Relaxed structures from a DFT study of gaseous WCp; name: (cyclopentadienyl)tungsten

They can include metastable forms and fragments. An ion may have rearranged or come apart. Learned potentials proposed many of the starting structures.

The cation of WCp (5 C, 5 H and 1 W atoms, charge +1, quintet), relaxed in ωB97X-D3(BJ):
11
pbc="F F F"
W -0.152 -0.125 -1.779
C -0.994 0.661 0.316
C -0.899 -0.742 0.408
C 0.457 -1.112 0.185
C 1.213 0.08 -0.021
C 0.303 1.178 0.035
H -1.9 1.246 0.396
H -1.719 -1.427 0.573
H 0.853 -2.119 0.185
H 2.278 0.14 -0.199
H 0.56 2.219 -0.099

The anion of WCp (5 C, 5 H and 1 W atoms, charge -1, triplet), relaxed in ωB97X-D3(BJ):
11
pbc="F F F"
W 1.12 1.302 0.215
C -0.806 0.33 0.867
C 0.342 -0.531 1.058
C 0.876 -0.822 -0.264
C 0.043 -0.149 -1.219
C -0.972 0.539 -0.526
H -1.442 0.729 1.642
H 0.652 -0.982 1.989
H 1.681 -1.502 -0.497
H 0.196 -0.123 -2.288
H -1.691 1.208 -0.976
